Relaxed structures from a DFT study of cleavage through a sheet of interstitial H in the (111) plane of Pt (Fm-3m); 3.72 H per nm² or 1 per 4 primitive cells of the plane, neutral cell, cut between atomic planes 2.27 Å apart

They can include metastable forms, forms that only their symmetry keeps from distorting, and reference structures, such as a clean host or a free molecule. Many lattices were held, and may come from another functional. Learned potentials proposed many of the starting structures, and made any amorphous part.

A slab (1 H and 28 Pt atoms), relaxed in r2SCAN with the first 4 atoms held:
29
Lattice="5.5716 0 0 2.7858 4.8252 0 0 0 26.1" pbc="T T F"
Pt 1.4 0.817 13.074
Pt 4.186 0.817 13.074
Pt 2.793 3.23 13.074
Pt 5.579 3.23 13.074
Pt 1.391 0.824 6.238
Pt 4.173 0.824 6.238
Pt 2.782 3.234 6.238
Pt 5.568 3.236 6.236
Pt 5.571 1.626 8.548
Pt 4.178 4.039 8.548
Pt 6.964 4.039 8.548
Pt 2.785 1.626 8.552
Pt 2.789 0.016 10.815
Pt 5.574 0.016 10.813
Pt 4.181 2.428 10.815
Pt 6.968 2.428 10.815
Pt 2.799 1.618 15.345
Pt 5.585 1.616 15.333
Pt 4.19 4.032 15.333
Pt 6.979 4.032 15.333
Pt 0.019 0.006 17.633
Pt 2.804 0.009 17.607
Pt 1.413 2.418 17.606
Pt 4.195 2.418 17.607
Pt 5.593 3.221 19.892
Pt 1.387 0.793 19.959
Pt 4.228 0.793 19.959
Pt 2.808 3.253 19.959
H 2.803 1.615 20.822

A slab (1 H and 28 Pt atoms), relaxed in r2SCAN with the first 4 atoms held:
29
Lattice="5.5716 0 0 2.7858 4.8252 0 0 0 26.1" pbc="T T F"
Pt 1.396 0.806 13.074
Pt 4.181 0.806 13.074
Pt 2.789 3.218 13.074
Pt 5.574 3.218 13.074
Pt 1.396 0.806 6.233
Pt 4.181 0.806 6.233
Pt 2.789 3.218 6.238
Pt 5.574 3.219 6.233
Pt 2.789 1.609 8.546
Pt 5.574 1.61 8.545
Pt 4.182 4.023 8.546
Pt 6.967 4.023 8.546
Pt 0.003 0.002 10.813
Pt 2.789 0.002 10.808
Pt 1.395 2.414 10.813
Pt 4.182 2.414 10.813
Pt 2.789 1.609 15.333
Pt 4.182 4.023 15.333
Pt 6.966 4.023 15.333
Pt 5.574 1.61 15.351
Pt 0.003 0.004 17.614
Pt 2.789 0.002 17.613
Pt 1.394 2.413 17.614
Pt 4.183 2.413 17.614
Pt 2.789 3.218 19.881
Pt 1.372 0.819 19.97
Pt 4.205 0.819 19.97
Pt 5.574 3.191 19.97
H 2.789 0.002 20.833

A slab (1 H and 28 Pt atoms), relaxed in r2SCAN with the first 4 atoms held:
29
Lattice="5.5716 0 0 2.7858 4.8252 0 0 0 26.1" pbc="T T F"
Pt 1.393 0.804 13.074
Pt 4.179 0.804 13.074
Pt 2.786 3.217 13.074
Pt 5.572 3.217 13.074
Pt 1.382 0.818 6.231
Pt 4.169 0.818 6.235
Pt 2.776 3.23 6.235
Pt 5.561 3.23 6.235
Pt 2.779 1.617 8.546
Pt 5.566 1.617 8.546
Pt 4.173 4.03 8.545
Pt 6.959 4.029 8.543
Pt 2.783 0.003 10.809
Pt 5.569 0.003 10.809
Pt 4.176 2.416 10.818
Pt 6.962 2.416 10.809
Pt 6.968 4.02 15.31
Pt 2.788 1.607 15.352
Pt 5.576 1.607 15.352
Pt 4.182 4.021 15.352
Pt 0.009 0 17.625
Pt 2.79 0 17.623
Pt 1.4 2.409 17.623
Pt 4.185 2.411 17.616
Pt 4.187 0.797 19.916
Pt 2.792 3.215 19.915
Pt 5.583 3.215 19.914
Pt 1.402 0.802 20.025
H 1.415 0.813 21.565

A periodic cell of the crystal with a sheet of the guest (Pt28H), relaxed in r2SCAN with its height free:
{"group": "R3m", "cell": {"a": 5.572, "c": 48.058}, "sites": [["H", "3a", 0, 0, 0.3457], ["Pt", "3a", 0, 0, 0.1222], ["Pt", "3a", 0, 0, 0.2643], ["Pt", "3a", 0, 0, 0.4083], ["Pt", "3a", 0, 0, 0.5503], ["Pt", "3a", 0, 0, 0.6934], ["Pt", "3a", 0, 0, 0.8363], ["Pt", "3a", 0, 0, 0.9786], ["Pt", "9b", 0.0002, 0.5001, 0.8363], ["Pt", "9b", 0.0011, 0.5006, 0.4083], ["Pt", "9b", 0.008, 0.504, 0.6939], ["Pt", "9b", 0.1667, 0.3334, 0.4557], ["Pt", "9b", 0.1667, 0.3334, 0.8836], ["Pt", "9b", 0.167, 0.334, 0.5976], ["Pt", "9b", 0.1682, 0.3365, 0.3116]]}

A periodic cell of the crystal with a sheet of the guest (1 H and 28 Pt atoms), relaxed in r2SCAN with its height free:
29
Lattice="5.5716 0 0 2.7858 4.8252 0 -2.7858 -1.6084 16.0371" pbc="T T T"
Pt 1.409 0.793 1.179
Pt 4.18 0.793 1.179
Pt 2.794 3.215 1.17
Pt 5.58 3.245 1.245
Pt 2.794 1.618 3.465
Pt 5.579 1.614 3.477
Pt 4.178 4.034 3.485
Pt 6.98 4.033 3.485
Pt 1.402 2.424 5.75
Pt 0.008 0.014 5.759
Pt 2.793 0.013 5.751
Pt 4.185 2.423 5.75
Pt 1.403 0.807 8.027
Pt 4.186 0.808 8.026
Pt 2.794 3.219 8.025
Pt 5.58 3.218 8.024
Pt -1.387 -0.817 10.296
Pt 1.401 -0.817 10.295
Pt 0.007 1.597 10.302
Pt 2.793 1.597 10.303
Pt 0.005 -0.035 12.562
Pt 2.79 -0.03 12.575
Pt 1.399 2.391 12.58
Pt 4.182 2.391 12.579
Pt 1.356 0.773 14.845
Pt 4.227 0.774 14.843
Pt 2.791 3.186 14.889
Pt 5.577 3.181 14.887
H 2.797 0.618 15.864
